Relaxed structures: I4/mmm In(101) on Ia-3 La2O3(110)

20 cells of In(101) on 2 of La2O3(110), with [10-1] along [001]; the film is strained by −1.7% and −3.1% in the plane and +4.0% along its normal. The learned potential PET-MAD placed the film on the substrate, for up to three pairs of terminations. DFT then relaxed up to 6 Å on each side of the interface, with the rest of the substrate held and the rest of the film rigid, and the same atoms of each slab alone.

The interface (In100La80O120), relaxed in r2SCAN+rVV10:
300
Lattice="6.5441 9.2548 0 -13.0883 9.2548 0 0 0 46.08" pbc="T T F"
La 1.867 5.608 6.972
O -7.515 10.188 7.023
O 2.301 10.188 7.023
La -1.405 14.863 6.972
O -3.95 8.563 7.069
O 5.866 8.563 7.069
O -5.606 5.542 7.155
La -1.835 7.83 7.18
La -8.379 12.456 7.212
La 1.437 12.456 7.212
O -8.879 14.797 7.155
La -5.107 17.085 7.18
O -0.43 5.976 7.263
O -3.702 15.231 7.263
O 2.182 3.456 7.376
La -5.23 10.528 7.375
La 4.586 10.528 7.375
O -1.09 12.711 7.376
O -2.876 3.511 7.47
O -6.148 12.766 7.47
O -10.645 9.176 8.688
O -0.828 9.176 8.688
La -5.065 7.072 8.77
La 4.751 7.072 8.77
O -7.581 6.875 8.853
O 2.235 6.875 8.853
O -0.577 2.401 8.998
La -1.573 4.601 8.993
La -8.212 9.248 9.044
La 1.604 9.248 9.044
O -3.849 11.656 8.998
La -4.845 13.856 8.993
O -2.661 6.83 9.094
O -5.933 16.084 9.094
O -5.814 9.372 9.34
O 4.002 9.372 9.34
La -11.321 11.447 9.306
La -1.505 11.446 9.306
O -8.82 11.604 9.325
O 0.996 11.604 9.325
O -2.71 3.474 10.916
O -5.479 5.976 10.906
La -1.453 7.955 10.884
O -5.982 12.729 10.916
O -8.751 15.23 10.906
La -4.725 17.21 10.884
O -0.543 5.659 11.026
O -3.815 14.914 11.026
La -1.475 1.429 11.082
La -7.994 6.041 11.083
La 1.822 6.041 11.083
La -4.747 10.683 11.082
O 2.224 3.686 11.155
O -8.95 8.359 11.218
O 0.866 8.359 11.218
O -12.203 10.138 11.233
O -2.386 10.138 11.233
O -1.048 12.94 11.155
La -5.077 3.617 11.291
La -8.349 12.872 11.291
La -1.823 4.759 12.835
O -5.649 9.246 12.763
O 4.167 9.246 12.763
La -5.095 14.014 12.835
O -2.488 7.166 12.852
O -5.76 16.421 12.852
O -9.032 11.274 12.974
O 0.784 11.274 12.974
La 1.636 2.314 13.063
La -4.908 6.941 13.063
La 4.908 6.941 13.063
La -1.636 11.569 13.063
O -0.784 2.609 13.153
O -4.056 11.863 13.153
O -7.328 6.716 13.274
O 2.488 6.716 13.274
La -7.994 9.123 13.291
La 1.822 9.123 13.291
O -4.167 4.636 13.363
O -7.439 13.891 13.363
La -1.45 1.025 14.838
La -4.722 10.28 14.838
O 2.377 3.726 14.909
O -0.895 5.52 14.924
O -0.895 12.981 14.909
O -4.167 14.775 14.924
O -12.047 10.208 14.999
O -2.231 10.208 14.999
La -1.822 7.834 15.067
O -9.265 8.241 15.135
O 0.551 8.241 15.135
La -8.367 12.462 15.067
La 1.45 12.462 15.067
La -5.095 17.089 15.067
O -4.313 7.937 15.21
O 5.503 7.937 15.21
O -7.095 10.424 15.224
O 2.721 10.424 15.224
La -8.367 5.916 15.295
La 1.45 5.916 15.295
La 1.45 2.446 16.842
O -4.056 4.558 16.77
La -1.822 11.7 16.842
O -7.328 13.812 16.77
O -1.041 2.271 16.86
O -4.313 11.525 16.86
O -7.095 7.071 16.981
O 2.721 7.071 16.981
La -1.636 4.627 17.071
La -8.18 9.255 17.071
La 1.636 9.255 17.071
La -4.908 13.882 17.071
O -9.265 11.438 17.16
O 0.551 11.438 17.16
La -4.722 6.809 17.299
O -2.231 6.984 17.281
La -7.994 16.064 17.299
O -5.503 16.239 17.281
O 0.784 4.697 17.371
O -2.488 13.952 17.371
La -4.722 3.339 18.846
La -7.994 12.594 18.846
O -9.265 8.085 18.917
O 0.551 8.085 18.917
O -12.047 10.572 18.931
O -2.231 10.572 18.931
O -7.095 10.269 19.006
O 2.721 10.269 19.006
La -1.45 1.42 19.074
La -7.994 6.048 19.074
La 1.822 6.048 19.074
O -4.314 8.302 19.142
O 5.503 8.302 19.142
La -4.722 10.675 19.074
O -2.377 3.735 19.217
O -5.649 5.528 19.232
O -5.649 12.99 19.217
O -8.921 14.783 19.232
La -11.639 8.23 19.303
La -1.822 8.23 19.303
O 0.878 4.611 20.792
La 1.436 9.393 20.837
O -2.402 13.868 20.777
La -8.368 9.39 20.868
O -9.044 11.787 20.857
O 0.777 11.794 20.86
O -2.492 6.634 21.006
O -5.766 15.902 21.017
La -4.916 6.956 21.066
La 4.91 6.969 21.071
O -7.325 7.241 21.127
La -11.457 11.536 21.102
La -1.643 11.551 21.099
O 2.477 7.239 21.172
O -0.813 2.071 21.3
La -1.45 4.485 21.306
O -10.724 9.242 21.345
O -0.911 9.247 21.343
O -4.073 11.339 21.288
La -4.72 13.752 21.299
La 1.826 5.638 22.848
La -7.987 5.678 22.845
O 2.392 10.171 22.926
O -5.501 5.595 22.988
O -4.217 8.332 22.98
O 5.645 8.341 23.001
O -7.436 10.204 22.973
O -8.785 14.88 22.993
La -1.858 7.84 23.12
La -8.335 12.5 23.072
La 1.474 12.508 23.067
La -5.069 17.108 23.143
O 2.311 3.329 23.213
O -0.966 12.579 23.227
O -5.96 12.929 23.234
O -2.686 3.66 23.251
O -0.551 5.796 23.278
O -3.832 15.036 23.29
La -1.768 1.318 23.408
La -5.057 10.57 23.371
O -7.522 7.173 24.528
O -10.528 9.435 24.489
O -0.783 9.414 24.494
O -0.326 2.653 24.674
O -3.629 11.889 24.704
O 2.207 6.923 24.843
La -5.183 7.098 24.815
La 4.719 7.086 24.805
La 1.564 9.265 24.908
La -1.538 4.638 25.017
La -4.823 13.871 25.015
O -2.784 6.682 25.087
La -8.179 9.285 25.065
O -6.04 15.942 25.14
La -11.207 11.449 25.219
La -1.428 11.452 25.211
O 1.054 11.626 25.232
O 3.966 9.27 25.329
O -5.75 9.368 25.349
O -8.744 11.754 25.269
In 1.93 6.454 27.011
In -2.616 7.539 27.169
In -5.811 16.73 27.265
In -5.036 9.571 27.424
In 1.601 11.941 27.356
In -8.353 12.291 27.364
In 4.069 9.335 27.574
In 0.396 1.065 28.244
In -2.037 3.088 28.249
In -1.044 13.412 28.235
In -8.438 15.31 28.237
In -4.726 5.635 28.26
In -7.237 7.515 28.301
In 0.972 9.03 28.346
In -5.479 12.427 28.303
In -3.567 15.068 28.26
In 1.913 3.736 28.39
In -0.648 5.772 28.393
In -9.597 9.559 28.369
In -1.969 10.316 28.469
In -10.869 7.864 30.838
In 3.277 8.374 30.77
In -4.937 10.543 30.84
In -0.145 3.785 30.945
In -5.73 4.183 30.924
In 2.983 5.195 30.897
In -2.83 5.536 30.899
In -8.316 6.028 30.947
In 0.366 7.074 30.941
In -5.35 7.428 30.93
In -7.629 12.452 30.864
In -4.684 13.786 30.932
In -7.135 15.701 30.925
In -0.418 0.412 31.014
In -3.099 2.312 30.951
In -2.355 8.637 30.971
In -7.898 9.305 30.979
In 0.535 10.296 31.004
In -10.606 11.129 30.969
In -2.119 12.056 30.998
In -0.46 0.382 33.974
In -3.078 2.233 33.974
In -0.133 3.622 33.974
In -5.695 4.084 33.974
In 2.812 5.01 33.974
In -2.75 5.473 33.974
In -8.313 5.935 33.974
In 0.195 6.861 33.974
In -5.368 7.324 33.974
In -10.93 7.786 33.974
In 3.139 8.249 33.974
In -2.423 8.712 33.974
In -7.986 9.175 33.974
In 0.522 10.1 33.974
In -5.041 10.563 33.974
In -10.603 11.025 33.974
In -2.096 11.951 33.974
In -7.658 12.414 33.974
In -4.713 13.802 33.974
In -7.331 15.653 33.974
In -1.208 2.092 36.735
In 1.737 3.48 36.735
In -3.825 3.943 36.735
In -0.881 5.331 36.735
In -6.443 5.794 36.735
In 2.064 6.719 36.735
In -3.498 7.182 36.735
In -9.061 7.645 36.735
In 5.009 8.108 36.735
In -0.553 8.57 36.735
In -6.116 9.033 36.735
In -11.678 9.496 36.735
In 2.391 9.959 36.735
In -3.171 10.421 36.735
In -8.733 10.884 36.735
In -0.226 11.81 36.735
In -5.789 12.272 36.735
In -2.844 13.661 36.735
In -8.406 14.123 36.735
In -5.461 15.511 36.735
In 0.664 1.967 39.508
In -1.953 3.818 39.508
In 0.991 5.206 39.508
In -4.571 5.669 39.508
In 3.936 6.595 39.508
In -1.626 7.057 39.508
In -7.189 7.52 39.508
In 1.319 8.446 39.508
In -4.244 8.908 39.508
In -9.806 9.371 39.508
In 4.263 9.834 39.508
In -1.299 10.296 39.508
In -6.861 10.759 39.508
In 1.646 11.685 39.508
In -3.917 12.148 39.508
In -9.479 12.61 39.508
In -0.972 13.536 39.508
In -6.534 13.998 39.508
In -3.589 15.387 39.508
In -6.207 17.238 39.508

The strained slab of I4/mmm In(101) alone (In100), relaxed in r2SCAN+rVV10:
100
Lattice="6.5441 9.2548 0 -13.0883 9.2548 0 0 0 25.6" pbc="T T F"
In 0.664 1.939 7.122
In -1.952 3.793 7.12
In 0.988 5.182 7.119
In -4.567 5.645 7.121
In 3.941 6.562 7.121
In -1.627 7.037 7.121
In -7.188 7.492 7.12
In 1.326 8.417 7.122
In -4.246 8.886 7.12
In -9.807 9.342 7.121
In 4.268 9.805 7.121
In -1.292 10.269 7.117
In -6.865 10.733 7.122
In 1.652 11.658 7.123
In -3.91 12.118 7.12
In -9.484 12.583 7.119
In -0.965 13.508 7.122
In -6.53 13.966 7.123
In -3.586 15.356 7.121
In -6.205 17.205 7.119
In -0.379 0.469 9.971
In -2.995 2.321 9.972
In -0.056 3.713 9.972
In -5.615 4.17 9.974
In 2.892 5.099 9.97
In -2.675 5.563 9.97
In -8.232 6.022 9.973
In 0.273 6.949 9.972
In -5.293 7.413 9.97
In -10.848 7.873 9.971
In 3.228 8.33 9.972
In -2.344 8.8 9.971
In -7.909 9.266 9.972
In 0.611 10.18 9.971
In -4.961 10.65 9.972
In -10.528 11.116 9.973
In -2.006 12.031 9.969
In -7.58 12.503 9.972
In -4.624 13.881 9.973
In -7.24 15.735 9.973
In -1.15 2.166 12.796
In 1.795 3.554 12.796
In -3.767 4.017 12.796
In -0.822 5.405 12.796
In -6.385 5.868 12.796
In 2.122 6.793 12.796
In -3.44 7.256 12.796
In -9.003 7.719 12.796
In 5.067 8.181 12.796
In -0.495 8.644 12.796
In -6.058 9.107 12.796
In -11.62 9.57 12.796
In 2.45 10.032 12.796
In -3.113 10.495 12.796
In -8.675 10.958 12.796
In -0.168 11.883 12.796
In -5.731 12.346 12.796
In -2.786 13.734 12.796
In -8.348 14.197 12.796
In -5.403 15.585 12.796
In 0.72 2.024 15.557
In -1.898 3.875 15.557
In 1.047 5.264 15.557
In -4.515 5.726 15.557
In 3.992 6.652 15.557
In -1.57 7.115 15.557
In -7.133 7.577 15.557
In 1.374 8.503 15.557
In -4.188 8.966 15.557
In -9.751 9.428 15.557
In 4.319 9.891 15.557
In -1.243 10.354 15.557
In -6.806 10.816 15.557
In 1.702 11.742 15.557
In -3.861 12.205 15.557
In -9.423 12.668 15.557
In -0.916 13.593 15.557
In -6.479 14.056 15.557
In -3.534 15.444 15.557
In -6.151 17.295 15.557
In -0.353 0.511 18.33
In -2.971 2.362 18.33
In -0.026 3.751 18.33
In -5.588 4.213 18.33
In 2.919 5.139 18.33
In -2.643 5.602 18.33
In -8.206 6.064 18.33
In 0.301 6.99 18.33
In -5.261 7.452 18.33
In -10.823 7.915 18.33
In 3.246 8.378 18.33
In -2.316 8.841 18.33
In -7.879 9.303 18.33
In 0.629 10.229 18.33
In -4.934 10.692 18.33
In -10.496 11.155 18.33
In -1.989 12.08 18.33
In -7.551 12.543 18.33
In -4.607 13.931 18.33
In -7.224 15.782 18.33

The interface (In100La80O120), relaxed in r2SCAN+rVV10:
300
Lattice="6.5441 9.2548 0 -13.0883 9.2548 0 0 0 46.08" pbc="T T F"
O 0.89 4.561 6.917
O -2.382 13.815 6.917
La -8.377 9.527 6.974
La 1.439 9.527 6.974
O -8.988 11.761 6.986
O 0.828 11.761 6.986
O -2.701 6.402 7.117
O -5.974 15.656 7.117
La 1.665 2.4 7.205
La -4.869 6.988 7.178
O -7.165 7.501 7.197
O 2.652 7.501 7.197
La -1.607 11.655 7.205
La -8.14 16.243 7.178
La -1.365 4.477 7.364
La -4.638 13.732 7.364
O -0.659 2.122 7.455
O -10.521 9.3 7.529
O -0.705 9.3 7.529
O -3.931 11.377 7.455
La -8 5.77 8.694
La 1.816 5.771 8.694
O -5.491 5.663 8.901
O -4.188 8.332 8.861
O 5.628 8.331 8.861
O -7.461 10.192 8.947
O 2.355 10.192 8.947
O -8.764 14.918 8.901
La -1.796 7.83 8.984
La -5.069 17.084 8.984
La -8.335 12.527 9.081
La 1.481 12.527 9.081
O 2.262 3.368 9.225
O -2.686 3.611 9.176
O -0.551 5.779 9.177
O -1.01 12.623 9.225
O -5.958 12.866 9.176
O -3.823 15.034 9.177
La -1.785 1.32 9.292
La -5.057 10.575 9.292
O -7.58 6.903 10.841
O 2.236 6.903 10.841
O -10.604 9.168 10.775
O -0.788 9.168 10.775
La -5.093 7.082 10.873
La 4.723 7.082 10.873
O -0.532 2.456 10.998
O -3.804 11.711 10.998
La -1.616 4.638 11.078
O -2.722 6.813 11.129
La -8.191 9.261 11.078
La 1.626 9.261 11.078
La -4.888 13.893 11.078
O -5.994 16.067 11.129
La -11.262 11.44 11.289
La -1.446 11.44 11.289
O -8.776 11.613 11.288
O 1.04 11.613 11.288
O -5.745 9.308 11.371
O 4.071 9.308 11.371
La -11.266 7.966 12.83
La -1.45 7.966 12.83
O -2.721 3.458 12.901
O -5.503 5.945 12.915
O -5.993 12.713 12.901
O -8.775 15.2 12.915
O -0.551 5.642 12.99
O -3.823 14.896 12.99
La -1.45 1.42 13.058
O 2.231 3.675 13.126
La -7.994 6.048 13.058
La 1.822 6.048 13.058
La -4.722 10.675 13.058
O -1.041 12.929 13.126
O -8.921 8.362 13.201
O 0.895 8.362 13.201
O -12.193 10.156 13.216
O -2.377 10.156 13.216
La -5.095 3.602 13.286
La -8.367 12.857 13.286
La -1.823 4.759 14.833
O -5.649 9.246 14.761
O 4.167 9.246 14.761
La -5.095 14.014 14.833
O -2.488 7.166 14.851
O -5.76 16.421 14.851
O -9.032 11.274 14.972
O 0.784 11.274 14.972
La 1.636 2.314 15.062
La -4.908 6.941 15.062
La 4.908 6.941 15.062
La -1.636 11.569 15.062
O -0.784 2.609 15.151
O -4.056 11.863 15.151
O -7.328 6.716 15.272
O 2.488 6.716 15.272
La -7.994 9.123 15.29
La 1.822 9.123 15.29
O -4.167 4.636 15.362
O -7.439 13.891 15.362
La -1.45 1.025 16.837
La -4.722 10.28 16.837
O 2.377 3.726 16.908
O -0.895 5.52 16.923
O -0.895 12.981 16.908
O -4.167 14.775 16.923
O -12.047 10.208 16.998
O -2.231 10.208 16.998
La -1.822 7.834 17.066
O -9.265 8.241 17.133
O 0.551 8.241 17.133
La -8.367 12.462 17.066
La 1.45 12.462 17.066
La -5.095 17.089 17.066
O -4.313 7.937 17.208
O 5.503 7.937 17.208
O -7.095 10.424 17.223
O 2.721 10.424 17.223
La -8.367 5.916 17.294
La 1.45 5.916 17.294
La 1.45 2.446 18.841
O -4.056 4.558 18.769
La -1.822 11.7 18.841
O -7.328 13.812 18.769
O -1.041 2.271 18.858
O -4.313 11.525 18.858
O -7.095 7.071 18.98
O 2.721 7.071 18.98
La -1.636 4.627 19.069
La -8.18 9.255 19.069
La 1.636 9.255 19.069
La -4.908 13.882 19.069
O -9.265 11.438 19.159
O 0.551 11.438 19.159
La -4.722 6.809 19.298
O -2.231 6.984 19.28
La -7.994 16.064 19.298
O -5.503 16.239 19.28
O 0.784 4.697 19.369
O -2.488 13.952 19.369
La -4.725 3.352 20.849
La -7.998 12.607 20.848
O -9.272 8.075 20.913
O 0.544 8.075 20.91
O -12.035 10.573 20.945
O -2.218 10.572 20.945
O -7.086 10.269 20.984
O 2.731 10.271 20.983
La -1.453 1.422 21.081
La 1.839 6.049 21.072
La -7.972 6.051 21.072
O -4.295 8.316 21.112
O 5.518 8.319 21.107
La -4.727 10.675 21.079
O -2.37 3.756 21.22
O -5.65 5.545 21.2
O -5.641 13.01 21.218
O -8.927 14.799 21.194
La -11.647 8.236 21.281
La -1.828 8.235 21.28
La -8.335 9.383 22.849
La 1.485 9.379 22.845
O 0.973 4.639 22.866
O -9.039 11.78 22.857
O 0.775 11.778 22.86
O -2.283 13.89 22.862
O -2.446 6.694 23.031
O -5.723 15.947 23.026
La -4.916 6.965 23.118
La 4.888 6.964 23.112
La -11.428 11.556 23.089
La -1.615 11.554 23.09
O -7.34 7.229 23.196
O 2.458 7.225 23.194
O -0.761 2.147 23.301
La -1.414 4.524 23.288
O -4.033 11.403 23.293
La -4.678 13.788 23.274
O -10.699 9.247 23.456
O -0.877 9.245 23.455
O -5.568 5.34 24.637
O -7.173 10.313 24.635
O 2.644 10.292 24.643
O -8.872 14.594 24.606
O -4.011 8.545 24.678
O 5.798 8.541 24.658
La -7.904 5.62 24.844
La 1.894 5.612 24.848
La -1.855 7.878 24.996
La 1.513 12.427 25.039
La -8.281 12.46 25.034
La -5.134 17.133 24.996
O -2.623 3.626 25.106
O -5.863 12.91 25.104
O 2.265 3.253 25.214
O -0.585 5.856 25.219
La -5.071 10.533 25.214
La 4.75 10.511 25.219
O -1.006 12.506 25.225
O -3.811 15.147 25.185
In -1.63 4.658 26.813
In -4.652 13.859 26.787
In 1.735 2.658 27.229
In -1.803 11.938 27.177
In -4.227 6.189 27.764
In -8.888 10.114 27.856
In 0.81 9.721 27.962
In -6.57 8.099 28.101
In -6.781 15.687 28.129
In 3.433 7.915 28.163
In 0.08 0.325 28.286
In 1.043 5.558 28.417
In -10.369 7.559 28.415
In -3.751 9.736 28.385
In -6.386 11.797 28.444
In -9.098 13.726 28.388
In -2.512 2.139 28.528
In -1.42 7.601 28.532
In 1.133 12.765 28.536
In -1.567 14.696 28.495
In -8.147 10.607 30.937
In -10.763 12.468 30.917
In -0.521 1.758 31.005
In -0.386 5.006 31.021
In -5.829 5.454 30.983
In 2.714 6.369 31.01
In -3.03 6.853 31.009
In -8.346 7.351 31.026
In -5.514 8.794 31.009
In -11.008 9.219 30.967
In 3.044 9.563 30.976
In -2.161 13.183 31.032
In -4.718 15.138 30.96
In -7.418 17.009 30.966
In -3.22 3.631 31.063
In 0.161 8.205 31.053
In -2.441 10.016 31.056
In 0.415 11.321 31.06
In -5.017 11.923 31.063
In -7.643 13.792 31.055
In -0.574 1.638 34.043
In -3.192 3.489 34.043
In -0.247 4.877 34.043
In -5.809 5.34 34.043
In 2.698 6.266 34.043
In -2.864 6.728 34.043
In -8.427 7.191 34.043
In 0.08 8.117 34.043
In -5.482 8.579 34.043
In -11.044 9.042 34.043
In 3.025 9.505 34.043
In -2.537 9.967 34.043
In -8.1 10.43 34.043
In 0.408 11.356 34.043
In -5.155 11.818 34.043
In -10.717 12.281 34.043
In -2.21 13.207 34.043
In -7.772 13.669 34.043
In -4.828 15.058 34.043
In -7.445 16.909 34.043
In -1.322 3.348 36.804
In 1.623 4.736 36.804
In -3.939 5.199 36.804
In -0.995 6.587 36.804
In -6.557 7.05 36.804
In 1.95 7.975 36.804
In -3.612 8.438 36.804
In -9.175 8.901 36.804
In 4.895 9.363 36.804
In -0.668 9.826 36.804
In -6.23 10.289 36.804
In -11.792 10.752 36.804
In 2.277 11.214 36.804
In -3.285 11.677 36.804
In -8.848 12.14 36.804
In -0.34 13.065 36.804
In -5.903 13.528 36.804
In -2.958 14.916 36.804
In -8.52 15.379 36.804
In -5.576 16.767 36.804
In -2.395 1.835 39.577
In 0.55 3.223 39.577
In -5.012 3.686 39.577
In -2.067 5.074 39.577
In -7.63 5.537 39.577
In 0.877 6.462 39.577
In -4.685 6.925 39.577
In -10.248 7.388 39.577
In 3.822 7.85 39.577
In -1.74 8.313 39.577
In -7.303 8.776 39.577
In -12.865 9.239 39.577
In 1.205 9.701 39.577
In -4.358 10.164 39.577
In -9.921 10.627 39.577
In -1.413 11.552 39.577
In -6.976 12.015 39.577
In -4.031 13.403 39.577
In -9.593 13.866 39.577
In -6.648 15.254 39.577
